Relaxed structures: Pm-3m LaAlO3(110) on Cmcm TlI(010)

5 cells of LaAlO3(110) on 4 of TlI(010), with [1-10] along [001]; the film is strained by −2.3% and −2.7% in the plane and +1.4% along its normal. The learned potential PET-MAD placed the film on the substrate, for up to three pairs of terminations. DFT then relaxed up to 6 Å on each side of the interface, with the rest of the substrate held and the rest of the film rigid, and the same atoms of each slab alone.

The interface (35 Al, 24 I, 35 La, 105 O and 24 Tl atoms), relaxed in r2SCAN+rVV10:
223
Lattice="0 5.2152 0 -18.3705 0 0 0 0 50.4" pbc="T T F"
Tl -16.076 3.899 6.551
Tl -11.484 3.899 6.551
Tl -6.891 3.899 6.551
Tl -2.299 3.899 6.551
I -13.784 1.3 6.909
I -9.191 1.3 6.909
I -4.598 1.3 6.909
I -0.006 1.3 6.909
I -16.067 3.916 9.861
I -11.475 3.916 9.861
I -6.882 3.916 9.861
I -2.289 3.916 9.861
Tl -13.777 1.306 10.223
Tl -9.185 1.306 10.223
Tl -4.592 1.306 10.223
Tl 0.001 1.306 10.223
Tl -13.778 3.911 12.962
Tl -9.185 3.911 12.962
Tl -4.593 3.911 12.962
Tl 0 3.911 12.962
I -16.074 1.304 13.361
I -11.482 1.304 13.361
I -6.889 1.304 13.361
I -2.296 1.304 13.361
I -13.778 3.911 16.283
I -9.185 3.911 16.283
I -4.593 3.911 16.283
I 0 3.911 16.283
Tl -16.074 1.304 16.682
Tl -11.482 1.304 16.682
Tl -6.889 1.304 16.682
Tl -2.296 1.304 16.682
Tl -2.262 3.908 19.449
Tl -16.028 3.914 19.506
Tl -6.858 3.916 19.531
I -18.359 1.314 19.566
I -4.568 1.314 19.58
Tl -11.433 3.924 19.596
I -13.762 1.313 19.73
I -9.15 1.313 19.764
Tl -18.193 1.26 22.963
Tl -4.425 1.256 22.98
Tl -13.6 1.247 23.141
I -15.912 3.913 23.129
I -6.727 3.924 23.138
I -2.127 3.883 23.086
Tl -9.05 1.237 23.19
I -11.329 3.948 23.169
O -14.872 1.659 25.496
O -11.222 1.651 25.501
O -7.584 1.657 25.499
O -3.902 1.675 25.484
O -0.191 1.677 25.482
La -16.708 2.706 26.442
La -5.753 2.703 26.446
La -2.047 2.714 26.426
O -9.389 5.141 26.416
O -13.067 5.152 26.426
O -2.043 0 26.467
La -13.037 2.689 26.48
La -9.411 2.688 26.493
O -16.741 5.198 26.466
O -5.716 5.19 26.462
Al -14.897 0.238 26.626
Al -11.227 0.223 26.601
Al -7.56 0.234 26.62
Al -3.883 0.254 26.64
Al -0.204 0.257 26.642
O -14.9 3.969 27.788
O -11.228 3.972 27.799
O -7.556 3.971 27.793
O -3.877 3.97 27.776
O -0.209 3.97 27.775
O -11.224 1.317 28.048
O -14.891 1.325 28.055
O -7.569 1.323 28.054
O -3.882 1.334 28.059
O -0.205 1.336 28.059
La -16.739 0.101 29.291
La -13.064 0.094 29.294
La -9.392 0.093 29.298
La -5.718 0.099 29.29
La -2.043 0.103 29.29
O -16.737 2.741 29.265
Al -14.902 2.721 29.26
O -13.062 2.734 29.265
Al -11.228 2.715 29.265
O -9.393 2.736 29.268
Al -7.554 2.719 29.262
O -5.72 2.739 29.263
Al -3.88 2.727 29.256
O -2.043 2.746 29.274
Al -0.206 2.728 29.256
O -14.897 4.058 30.587
O -11.228 4.053 30.592
O -7.557 4.056 30.589
O -3.885 4.064 30.583
O -0.202 4.064 30.583
O -14.901 1.457 30.675
O -11.228 1.451 30.673
O -7.555 1.455 30.674
O -3.882 1.461 30.677
O -0.204 1.461 30.677
O -16.739 0.112 31.986
Al -14.902 0.112 31.986
O -13.065 0.112 31.986
Al -11.228 0.112 31.986
O -9.391 0.112 31.986
Al -7.554 0.112 31.986
O -5.717 0.112 31.986
Al -3.88 0.112 31.986
O -2.043 0.112 31.986
Al -0.206 0.112 31.986
La -16.739 2.719 31.986
La -13.065 2.719 31.986
La -9.391 2.719 31.986
La -5.717 2.719 31.986
La -2.043 2.719 31.986
O -14.902 1.416 33.339
O -11.228 1.416 33.339
O -7.554 1.416 33.339
O -3.88 1.416 33.339
O -0.206 1.416 33.339
O -14.902 4.023 33.339
O -11.228 4.023 33.339
O -7.554 4.023 33.339
O -3.88 4.023 33.339
O -0.206 4.023 33.339
La -16.739 0.112 34.693
La -13.065 0.112 34.693
La -9.391 0.112 34.693
La -5.717 0.112 34.693
La -2.043 0.112 34.693
O -16.739 2.719 34.693
Al -14.902 2.719 34.693
O -13.065 2.719 34.693
Al -11.228 2.719 34.693
O -9.391 2.719 34.693
Al -7.554 2.719 34.693
O -5.717 2.719 34.693
Al -3.88 2.719 34.693
O -2.043 2.719 34.693
Al -0.206 2.719 34.693
O -14.902 1.416 36.047
O -11.228 1.416 36.047
O -7.554 1.416 36.047
O -3.88 1.416 36.047
O -0.206 1.416 36.047
O -14.902 4.023 36.047
O -11.228 4.023 36.047
O -7.554 4.023 36.047
O -3.88 4.023 36.047
O -0.206 4.023 36.047
O -16.739 0.112 37.4
Al -14.902 0.112 37.4
O -13.065 0.112 37.4
Al -11.228 0.112 37.4
O -9.391 0.112 37.4
Al -7.554 0.112 37.4
O -5.717 0.112 37.4
Al -3.88 0.112 37.4
O -2.043 0.112 37.4
Al -0.206 0.112 37.4
La -16.739 2.719 37.4
La -13.065 2.719 37.4
La -9.391 2.719 37.4
La -5.717 2.719 37.4
La -2.043 2.719 37.4
O -14.9 1.451 38.709
O -11.226 1.451 38.709
O -7.552 1.451 38.709
O -3.878 1.451 38.709
O -0.204 1.451 38.709
O -14.901 4.049 38.776
O -11.227 4.049 38.776
O -7.553 4.049 38.776
O -3.879 4.049 38.776
O -0.205 4.049 38.776
La -16.742 0.098 40.074
La -13.068 0.098 40.074
La -9.393 0.098 40.074
La -5.719 0.098 40.074
La -2.045 0.098 40.074
O -16.739 2.733 40.104
Al -14.901 2.727 40.114
O -13.065 2.733 40.104
Al -11.227 2.727 40.114
O -9.39 2.733 40.104
Al -7.553 2.727 40.114
O -5.716 2.733 40.104
Al -3.879 2.727 40.114
O -2.042 2.733 40.104
Al -0.205 2.727 40.114
O -14.902 1.335 41.328
O -11.228 1.335 41.328
O -7.553 1.335 41.328
O -3.879 1.335 41.328
O -0.205 1.335 41.328
O -14.9 4.003 41.556
O -11.226 4.003 41.556
O -7.552 4.003 41.556
O -3.878 4.003 41.556
O -0.204 4.003 41.556
Al -14.9 0.259 42.779
Al -11.226 0.259 42.779
Al -7.552 0.259 42.779
Al -3.878 0.259 42.779
Al -0.204 0.259 42.779
La -16.74 2.677 42.862
La -13.066 2.677 42.862
La -9.392 2.677 42.862
La -5.717 2.677 42.862
La -2.043 2.677 42.862
O -16.737 5.15 43.015
O -13.063 5.15 43.015
O -9.389 5.15 43.015
O -5.715 5.15 43.015
O -2.041 5.15 43.015
O -14.903 1.743 43.867
O -11.229 1.743 43.867
O -7.554 1.743 43.867
O -3.88 1.743 43.867
O -0.206 1.743 43.867

The strained slab of Pm-3m LaAlO3(110) alone (35 Al, 35 La and 105 O atoms), relaxed in r2SCAN+rVV10:
175
Lattice="0 5.2152 0 -18.3705 0 0 0 0 32" pbc="T T F"
O -14.902 1.737 6.815
O -11.227 1.737 6.815
O -7.553 1.737 6.815
O -3.88 1.737 6.815
O -0.205 1.737 6.815
O -16.739 5.162 7.686
O -13.064 5.162 7.684
O -9.391 5.162 7.685
O -5.717 5.162 7.685
O -2.042 5.162 7.684
La -16.739 2.693 7.788
La -13.065 2.693 7.786
La -9.39 2.693 7.787
La -5.716 2.693 7.787
La -2.042 2.693 7.786
Al -14.902 0.269 7.907
Al -11.227 0.269 7.907
Al -7.554 0.269 7.907
Al -3.879 0.269 7.907
Al -0.205 0.269 7.907
O -14.901 4.008 9.113
O -11.228 4.008 9.113
O -7.554 4.008 9.113
O -3.879 4.007 9.113
O -0.206 4.008 9.113
O -14.902 1.337 9.357
O -11.228 1.337 9.357
O -7.554 1.337 9.357
O -3.879 1.337 9.357
O -0.206 1.337 9.357
La -16.739 0.103 10.601
La -13.065 0.103 10.601
La -9.391 0.103 10.601
La -5.717 0.103 10.601
La -2.043 0.103 10.601
O -16.739 2.743 10.573
Al -14.902 2.733 10.568
O -13.065 2.743 10.575
Al -11.228 2.733 10.568
O -9.391 2.743 10.574
Al -7.554 2.733 10.568
O -5.717 2.743 10.573
Al -3.88 2.733 10.568
O -2.043 2.743 10.575
Al -0.206 2.733 10.568
O -14.902 4.062 11.901
O -11.228 4.061 11.902
O -7.554 4.061 11.901
O -3.88 4.062 11.901
O -0.205 4.062 11.901
O -14.902 1.463 11.981
O -11.228 1.462 11.981
O -7.554 1.463 11.981
O -3.88 1.462 11.981
O -0.205 1.463 11.981
O -16.739 0.119 13.293
Al -14.902 0.119 13.293
O -13.065 0.119 13.293
Al -11.228 0.119 13.293
O -9.391 0.119 13.293
Al -7.554 0.119 13.293
O -5.717 0.119 13.293
Al -3.88 0.119 13.293
O -2.043 0.119 13.293
Al -0.206 0.119 13.293
La -16.739 2.726 13.293
La -13.065 2.726 13.293
La -9.391 2.726 13.293
La -5.717 2.726 13.293
La -2.043 2.726 13.293
O -14.902 1.423 14.646
O -11.228 1.423 14.646
O -7.554 1.423 14.646
O -3.88 1.423 14.646
O -0.206 1.423 14.646
O -14.902 4.03 14.646
O -11.228 4.03 14.646
O -7.554 4.03 14.646
O -3.88 4.03 14.646
O -0.206 4.03 14.646
La -16.739 0.119 16
La -13.065 0.119 16
La -9.391 0.119 16
La -5.717 0.119 16
La -2.043 0.119 16
O -16.739 2.726 16
Al -14.902 2.726 16
O -13.065 2.726 16
Al -11.228 2.726 16
O -9.391 2.726 16
Al -7.554 2.726 16
O -5.717 2.726 16
Al -3.88 2.726 16
O -2.043 2.726 16
Al -0.206 2.726 16
O -14.902 1.423 17.354
O -11.228 1.423 17.354
O -7.554 1.423 17.354
O -3.88 1.423 17.354
O -0.206 1.423 17.354
O -14.902 4.03 17.354
O -11.228 4.03 17.354
O -7.554 4.03 17.354
O -3.88 4.03 17.354
O -0.206 4.03 17.354
O -16.739 0.119 18.707
Al -14.902 0.119 18.707
O -13.065 0.119 18.707
Al -11.228 0.119 18.707
O -9.391 0.119 18.707
Al -7.554 0.119 18.707
O -5.717 0.119 18.707
Al -3.88 0.119 18.707
O -2.043 0.119 18.707
Al -0.206 0.119 18.707
La -16.739 2.726 18.707
La -13.065 2.726 18.707
La -9.391 2.726 18.707
La -5.717 2.726 18.707
La -2.043 2.726 18.707
O -14.9 1.458 20.016
O -11.226 1.458 20.016
O -7.552 1.458 20.016
O -3.878 1.458 20.016
O -0.204 1.458 20.016
O -14.901 4.056 20.084
O -11.227 4.056 20.084
O -7.553 4.056 20.084
O -3.879 4.056 20.084
O -0.205 4.056 20.084
La -16.741 0.104 21.381
La -13.067 0.104 21.381
La -9.393 0.104 21.381
La -5.719 0.104 21.381
La -2.045 0.104 21.381
O -16.738 2.74 21.412
Al -14.901 2.734 21.421
O -13.064 2.74 21.412
Al -11.227 2.734 21.421
O -9.39 2.74 21.412
Al -7.553 2.734 21.421
O -5.716 2.74 21.412
Al -3.879 2.734 21.421
O -2.042 2.74 21.412
Al -0.205 2.734 21.421
O -14.902 1.341 22.635
O -11.227 1.341 22.635
O -7.553 1.341 22.635
O -3.879 1.341 22.635
O -0.205 1.341 22.635
O -14.9 4.01 22.863
O -11.226 4.01 22.863
O -7.552 4.01 22.863
O -3.878 4.01 22.863
O -0.204 4.01 22.863
Al -14.9 0.266 24.086
Al -11.226 0.266 24.086
Al -7.552 0.266 24.086
Al -3.878 0.266 24.086
Al -0.204 0.266 24.086
La -16.739 2.684 24.169
La -13.065 2.684 24.169
La -9.391 2.684 24.169
La -5.717 2.684 24.169
La -2.043 2.684 24.169
O -16.737 5.157 24.322
O -13.063 5.157 24.322
O -9.389 5.157 24.322
O -5.715 5.157 24.322
O -2.041 5.157 24.322
O -14.902 1.75 25.174
O -11.228 1.75 25.174
O -7.554 1.75 25.174
O -3.88 1.75 25.174
O -0.206 1.75 25.174
